Relaxed structures from a DFT study of CCHCHCCCO adsorbed on Mo(111)

They can include metastable forms and reference structures, such as a clean host or a free molecule. Learned potentials proposed many of the starting structures, and made any amorphous part.

A slab (C6H2Mo84O), relaxed in rev-vdW-DF2 with the first 42 atoms held:
93
Lattice="11.7814 0 0 -5.8907 10.203 0 0 0 25" pbc="T T F"
Mo 9.257 0.486 6
Mo 1.683 1.943 6
Mo 5.891 3.401 6
Mo -1.683 4.859 6
Mo 2.525 6.316 6
Mo 6.732 7.774 6
Mo -0.841 9.231 6
Mo 6.732 0.972 6.909
Mo -0.841 2.429 6.909
Mo 3.366 3.887 6.909
Mo 7.574 5.344 6.909
Mo 0 6.802 6.909
Mo 4.208 8.26 6.909
Mo -3.366 9.717 6.909
Mo 0 0 7.818
Mo 4.208 1.458 7.818
Mo 8.415 2.915 7.818
Mo 0.842 4.373 7.818
Mo 5.049 5.83 7.818
Mo -2.525 7.288 7.818
Mo 1.683 8.745 7.818
Mo 9.257 0.486 8.727
Mo 1.683 1.943 8.727
Mo 5.891 3.401 8.727
Mo -1.683 4.859 8.727
Mo 2.525 6.316 8.727
Mo 6.732 7.774 8.727
Mo -0.841 9.231 8.727
Mo 6.732 0.972 9.636
Mo -0.841 2.429 9.636
Mo 3.366 3.887 9.636
Mo 7.574 5.344 9.636
Mo 0 6.802 9.636
Mo 4.208 8.26 9.636
Mo -3.366 9.717 9.636
Mo 0 0 10.545
Mo 4.208 1.458 10.545
Mo 8.415 2.915 10.545
Mo 0.842 4.373 10.545
Mo 5.049 5.83 10.545
Mo -2.525 7.288 10.545
Mo 1.683 8.745 10.545
Mo 9.255 0.489 11.453
Mo 1.681 1.95 11.47
Mo 5.886 3.408 11.484
Mo -1.684 4.853 11.452
Mo 2.523 6.305 11.464
Mo 6.738 7.77 11.466
Mo -0.843 9.233 11.466
Mo 6.729 0.974 12.394
Mo -0.839 2.425 12.395
Mo 3.367 3.882 12.409
Mo 7.566 5.337 12.367
Mo -0.017 6.79 12.388
Mo 4.207 8.247 12.372
Mo -3.363 9.716 12.398
Mo 4.194 1.46 13.295
Mo 8.395 2.928 13.302
Mo 0.823 4.373 13.323
Mo 5.059 5.831 13.301
Mo -2.52 7.278 13.282
Mo 1.671 8.735 13.274
Mo -5.873 10.2 13.289
Mo 9.277 0.43 14.202
Mo 2.53 6.291 14.243
Mo 6.721 7.793 14.243
Mo 1.719 1.924 14.279
Mo 5.875 3.35 14.323
Mo -1.725 4.824 14.276
Mo -0.902 9.227 14.26
Mo 6.75 0.89 14.997
Mo -0.853 2.346 15.018
Mo 0.056 6.862 15.048
Mo 4.19 8.274 15.002
Mo -3.369 9.702 15.05
Mo 3.318 3.899 15.079
Mo 7.539 5.396 15.066
Mo 8.469 2.744 15.797
Mo 0.741 4.41 15.788
Mo 4.92 5.891 15.809
Mo -2.508 7.191 15.838
Mo 1.71 8.742 15.758
Mo -5.88 10.196 15.759
Mo 4.264 1.439 15.859
C -1.161 5.48 16.294
C 5.032 3.641 16.548
C 6.306 4.31 16.493
C 7.679 4.277 16.967
O 4.752 2.643 17.415
C -2 5.726 17.44
C 8.346 5.463 17.467
H 7.778 6.071 18.189
H -1.562 6.194 18.333

A slab (C6H2Mo84O), relaxed in rev-vdW-DF2 with the first 42 atoms held:
93
Lattice="11.7814 0 0 -5.8907 10.203 0 0 0 25" pbc="T T F"
Mo 9.257 0.486 6
Mo 1.683 1.943 6
Mo 5.891 3.401 6
Mo -1.683 4.859 6
Mo 2.525 6.316 6
Mo 6.732 7.774 6
Mo -0.841 9.231 6
Mo 6.732 0.972 6.909
Mo -0.841 2.429 6.909
Mo 3.366 3.887 6.909
Mo 7.574 5.344 6.909
Mo 0 6.802 6.909
Mo 4.208 8.26 6.909
Mo -3.366 9.717 6.909
Mo 0 0 7.818
Mo 4.208 1.458 7.818
Mo 8.415 2.915 7.818
Mo 0.842 4.373 7.818
Mo 5.049 5.83 7.818
Mo -2.525 7.288 7.818
Mo 1.683 8.745 7.818
Mo 9.257 0.486 8.727
Mo 1.683 1.943 8.727
Mo 5.891 3.401 8.727
Mo -1.683 4.859 8.727
Mo 2.525 6.316 8.727
Mo 6.732 7.774 8.727
Mo -0.841 9.231 8.727
Mo 6.732 0.972 9.636
Mo -0.841 2.429 9.636
Mo 3.366 3.887 9.636
Mo 7.574 5.344 9.636
Mo 0 6.802 9.636
Mo 4.208 8.26 9.636
Mo -3.366 9.717 9.636
Mo 0 0 10.545
Mo 4.208 1.458 10.545
Mo 8.415 2.915 10.545
Mo 0.842 4.373 10.545
Mo 5.049 5.83 10.545
Mo -2.525 7.288 10.545
Mo 1.683 8.745 10.545
Mo 9.259 0.485 11.457
Mo 1.675 1.943 11.462
Mo 5.893 3.4 11.471
Mo -1.685 4.852 11.469
Mo 2.528 6.316 11.476
Mo 6.734 7.771 11.46
Mo -0.847 9.234 11.459
Mo 4.216 8.251 12.323
Mo 6.731 0.969 12.383
Mo -0.843 2.421 12.393
Mo 3.357 3.891 12.406
Mo 7.576 5.327 12.402
Mo -0.007 6.796 12.398
Mo -3.378 9.719 12.396
Mo 11.769 0.006 13.307
Mo 4.185 1.469 13.294
Mo 8.432 2.893 13.325
Mo 0.834 4.371 13.29
Mo 5.051 5.823 13.296
Mo -2.534 7.278 13.291
Mo 1.693 8.735 13.286
Mo 9.226 0.449 14.237
Mo 6.756 7.749 14.245
Mo -0.89 9.242 14.237
Mo 1.647 1.95 14.264
Mo 5.883 3.416 14.268
Mo -1.702 4.824 14.274
Mo 2.448 6.33 14.291
Mo 6.646 0.959 15.016
Mo 7.583 5.315 15.05
Mo -0.094 6.815 15.016
Mo 4.293 8.226 14.968
Mo -3.395 9.711 15.026
Mo -0.797 2.494 15.091
Mo 3.371 3.858 15.06
Mo 11.707 0.01 15.81
Mo 4.184 1.454 15.768
Mo 8.414 2.764 15.795
Mo 5.073 5.721 15.81
Mo -2.545 7.304 15.759
Mo 1.558 8.796 15.804
Mo 0.84 4.465 15.869
C 9.837 1.102 16.289
C 3.239 6.974 16.409
C 2.9 5.566 16.57
C 3.429 8.311 16.861
O 1.962 5.132 17.435
C 9.408 0.51 17.509
C 3.023 9.359 17.715
H 9.443 1.133 18.415
H 2.563 9.145 18.688

A slab (C6H2Mo84O), relaxed in rev-vdW-DF2 with the first 42 atoms held:
93
Lattice="11.7814 0 0 -5.8907 10.203 0 0 0 25" pbc="T T F"
Mo 9.257 0.486 6
Mo 1.683 1.943 6
Mo 5.891 3.401 6
Mo -1.683 4.859 6
Mo 2.525 6.316 6
Mo 6.732 7.774 6
Mo -0.841 9.231 6
Mo 6.732 0.972 6.909
Mo -0.841 2.429 6.909
Mo 3.366 3.887 6.909
Mo 7.574 5.344 6.909
Mo 0 6.802 6.909
Mo 4.208 8.26 6.909
Mo -3.366 9.717 6.909
Mo 0 0 7.818
Mo 4.208 1.458 7.818
Mo 8.415 2.915 7.818
Mo 0.842 4.373 7.818
Mo 5.049 5.83 7.818
Mo -2.525 7.288 7.818
Mo 1.683 8.745 7.818
Mo 9.257 0.486 8.727
Mo 1.683 1.943 8.727
Mo 5.891 3.401 8.727
Mo -1.683 4.859 8.727
Mo 2.525 6.316 8.727
Mo 6.732 7.774 8.727
Mo -0.841 9.231 8.727
Mo 6.732 0.972 9.636
Mo -0.841 2.429 9.636
Mo 3.366 3.887 9.636
Mo 7.574 5.344 9.636
Mo 0 6.802 9.636
Mo 4.208 8.26 9.636
Mo -3.366 9.717 9.636
Mo 0 0 10.545
Mo 4.208 1.458 10.545
Mo 8.415 2.915 10.545
Mo 0.842 4.373 10.545
Mo 5.049 5.83 10.545
Mo -2.525 7.288 10.545
Mo 1.683 8.745 10.545
Mo 9.259 0.485 11.467
Mo 1.677 1.948 11.464
Mo 5.89 3.408 11.462
Mo -1.683 4.86 11.469
Mo 2.525 6.321 11.489
Mo 6.73 7.771 11.46
Mo -0.84 9.225 11.459
Mo 6.732 0.971 12.374
Mo -0.838 2.43 12.404
Mo 3.366 3.891 12.4
Mo 7.584 5.333 12.399
Mo 0.002 6.802 12.4
Mo 4.197 8.255 12.364
Mo -3.379 9.716 12.375
Mo 4.195 1.449 13.27
Mo 8.432 2.915 13.304
Mo 0.828 4.38 13.301
Mo 5.054 5.845 13.295
Mo -2.534 7.269 13.309
Mo 1.689 8.746 13.303
Mo 5.875 10.196 13.3
Mo 9.239 0.496 14.248
Mo 5.903 3.36 14.229
Mo 6.71 7.761 14.211
Mo -0.855 9.237 14.228
Mo 1.642 1.96 14.261
Mo -1.633 4.843 14.272
Mo 2.516 6.263 14.334
Mo 6.71 1.002 15.005
Mo 3.356 3.806 15.008
Mo 4.17 8.32 15.044
Mo -3.357 9.744 14.989
Mo -0.826 2.408 15.059
Mo 7.64 5.257 15.096
Mo -0.052 6.84 15.065
Mo 4.208 1.434 15.749
Mo 8.431 2.879 15.782
Mo 5.169 5.71 15.789
Mo -2.588 7.354 15.794
Mo 1.514 8.816 15.817
Mo 5.935 10.087 15.808
Mo 0.896 4.367 15.87
C 7.006 6.965 16.291
C 1.649 6.589 16.538
C 2.907 7.293 16.515
C 4.267 7.192 16.956
C 6.567 8.059 17.151
O 1.363 5.594 17.408
C 5.144 8.272 17.363
H -4.517 8.522 17.866
H 4.817 9.031 18.094

A slab (C6H2Mo84O), relaxed in rev-vdW-DF2 with the first 42 atoms held:
93
Lattice="11.7814 0 0 -5.8907 10.203 0 0 0 25" pbc="T T F"
Mo 9.257 0.486 6
Mo 1.683 1.943 6
Mo 5.891 3.401 6
Mo -1.683 4.859 6
Mo 2.525 6.316 6
Mo 6.732 7.774 6
Mo -0.841 9.231 6
Mo 6.732 0.972 6.909
Mo -0.841 2.429 6.909
Mo 3.366 3.887 6.909
Mo 7.574 5.344 6.909
Mo 0 6.802 6.909
Mo 4.208 8.26 6.909
Mo -3.366 9.717 6.909
Mo 0 0 7.818
Mo 4.208 1.458 7.818
Mo 8.415 2.915 7.818
Mo 0.842 4.373 7.818
Mo 5.049 5.83 7.818
Mo -2.525 7.288 7.818
Mo 1.683 8.745 7.818
Mo 9.257 0.486 8.727
Mo 1.683 1.943 8.727
Mo 5.891 3.401 8.727
Mo -1.683 4.859 8.727
Mo 2.525 6.316 8.727
Mo 6.732 7.774 8.727
Mo -0.841 9.231 8.727
Mo 6.732 0.972 9.636
Mo -0.841 2.429 9.636
Mo 3.366 3.887 9.636
Mo 7.574 5.344 9.636
Mo 0 6.802 9.636
Mo 4.208 8.26 9.636
Mo -3.366 9.717 9.636
Mo 0 0 10.545
Mo 4.208 1.458 10.545
Mo 8.415 2.915 10.545
Mo 0.842 4.373 10.545
Mo 5.049 5.83 10.545
Mo -2.525 7.288 10.545
Mo 1.683 8.745 10.545
Mo 9.255 0.488 11.462
Mo 1.682 1.951 11.458
Mo 5.889 3.408 11.466
Mo -1.686 4.868 11.491
Mo 2.52 6.316 11.46
Mo 6.731 7.762 11.459
Mo -0.838 9.219 11.458
Mo 6.739 0.969 12.392
Mo -0.842 2.437 12.397
Mo 3.365 3.878 12.393
Mo 7.573 5.345 12.401
Mo 0.001 6.8 12.373
Mo 4.189 8.246 12.394
Mo -3.373 9.714 12.37
Mo 4.23 1.43 13.275
Mo 8.411 2.927 13.295
Mo 0.842 4.391 13.286
Mo 5.019 5.811 13.311
Mo -2.527 7.285 13.301
Mo 1.666 8.737 13.308
Mo 5.874 10.194 13.271
Mo 1.667 1.934 14.218
Mo 6.71 7.78 14.235
Mo 9.231 0.505 14.259
Mo 5.953 3.374 14.261
Mo -0.878 9.225 14.251
Mo -1.667 4.806 14.353
Mo 2.474 6.272 14.361
Mo 6.754 0.958 15.034
Mo -0.835 2.366 15.023
Mo 3.464 3.706 15.027
Mo 4.202 8.294 15.008
Mo -3.405 9.759 14.995
Mo 7.497 5.378 15.059
Mo -0.031 6.863 15.06
Mo 5.89 10.172 15.75
Mo 4.252 1.389 15.765
Mo 4.956 5.868 15.774
Mo -2.708 7.372 15.805
Mo 1.702 8.78 15.77
Mo 8.475 2.907 15.871
Mo 0.966 4.247 15.869
C 2.819 5.384 16.296
C -2.629 5.12 16.544
C -1.378 5.84 16.508
C -0.042 5.886 16.952
O 8.89 4.131 17.429
C 2.215 5.136 17.585
C 0.833 5.354 17.913
H 2.808 4.604 18.337
H 0.456 4.925 18.849

A slab (C6H2Mo84O), relaxed in rev-vdW-DF2 with the first 42 atoms held:
93
Lattice="11.7814 0 0 -5.8907 10.203 0 0 0 25" pbc="T T F"
Mo 9.257 0.486 6
Mo 1.683 1.943 6
Mo 5.891 3.401 6
Mo -1.683 4.859 6
Mo 2.525 6.316 6
Mo 6.732 7.774 6
Mo -0.841 9.231 6
Mo 6.732 0.972 6.909
Mo -0.841 2.429 6.909
Mo 3.366 3.887 6.909
Mo 7.574 5.344 6.909
Mo 0 6.802 6.909
Mo 4.208 8.26 6.909
Mo -3.366 9.717 6.909
Mo 0 0 7.818
Mo 4.208 1.458 7.818
Mo 8.415 2.915 7.818
Mo 0.842 4.373 7.818
Mo 5.049 5.83 7.818
Mo -2.525 7.288 7.818
Mo 1.683 8.745 7.818
Mo 9.257 0.486 8.727
Mo 1.683 1.943 8.727
Mo 5.891 3.401 8.727
Mo -1.683 4.859 8.727
Mo 2.525 6.316 8.727
Mo 6.732 7.774 8.727
Mo -0.841 9.231 8.727
Mo 6.732 0.972 9.636
Mo -0.841 2.429 9.636
Mo 3.366 3.887 9.636
Mo 7.574 5.344 9.636
Mo 0 6.802 9.636
Mo 4.208 8.26 9.636
Mo -3.366 9.717 9.636
Mo 0 0 10.545
Mo 4.208 1.458 10.545
Mo 8.415 2.915 10.545
Mo 0.842 4.373 10.545
Mo 5.049 5.83 10.545
Mo -2.525 7.288 10.545
Mo 1.683 8.745 10.545
Mo -1.682 4.857 11.446
Mo 9.247 0.49 11.467
Mo 1.685 1.941 11.462
Mo 5.904 3.397 11.476
Mo 2.523 6.318 11.462
Mo 6.732 7.774 11.469
Mo -0.836 9.233 11.472
Mo -0.012 6.801 12.325
Mo 6.738 0.965 12.418
Mo -0.836 2.436 12.386
Mo 3.378 3.885 12.393
Mo 7.567 5.344 12.399
Mo 4.207 8.262 12.387
Mo -3.362 9.712 12.395
Mo 11.767 0.002 13.288
Mo 4.214 1.454 13.289
Mo 8.424 2.94 13.331
Mo 0.848 4.375 13.299
Mo 5.036 5.83 13.303
Mo -2.518 7.284 13.261
Mo 1.671 8.734 13.32
Mo 1.728 1.952 14.234
Mo -1.691 4.888 14.245
Mo 2.521 6.335 14.214
Mo 9.25 0.485 14.257
Mo 5.871 3.375 14.274
Mo 6.741 7.773 14.258
Mo -0.834 9.257 14.281
Mo -0.784 2.408 15.009
Mo 3.362 3.887 15.035
Mo 0.067 6.739 15.015
Mo 4.181 8.278 15.028
Mo -3.462 9.744 15.041
Mo 6.804 1.002 15.062
Mo 7.438 5.337 15.095
Mo 11.732 0.011 15.77
Mo 4.26 1.431 15.843
Mo 8.531 3.023 15.801
Mo 0.856 4.303 15.79
Mo 4.993 5.842 15.776
Mo -2.608 7.269 15.819
Mo 1.705 8.722 15.903
C -2.458 5.143 16.276
C -0.761 8.31 16.353
C -1.783 9.335 16.487
C 0.267 7.537 17.029
C -0.191 6.144 17.195
C -1.699 5.852 17.305
O 4.219 0.131 17.393
H 0.51 5.492 17.777
H -2.123 5.89 18.323
